Relaxed crystal structures

Y3ScO6 (R-3), relaxed in PBE:
{"group": "R-3", "cell": {"a": 9.486, "c": 11.023}, "sites": [["Y", "18f", 0.0411, 0.2668, 0.2061], ["Sc", "3a", 0, 0, 0], ["Sc", "3b", 0, 0, 0.5], ["O", "18f", 0.0277, 0.2096, 0.4033], ["O", "18f", 0.1856, 0.1579, 0.1206]]}
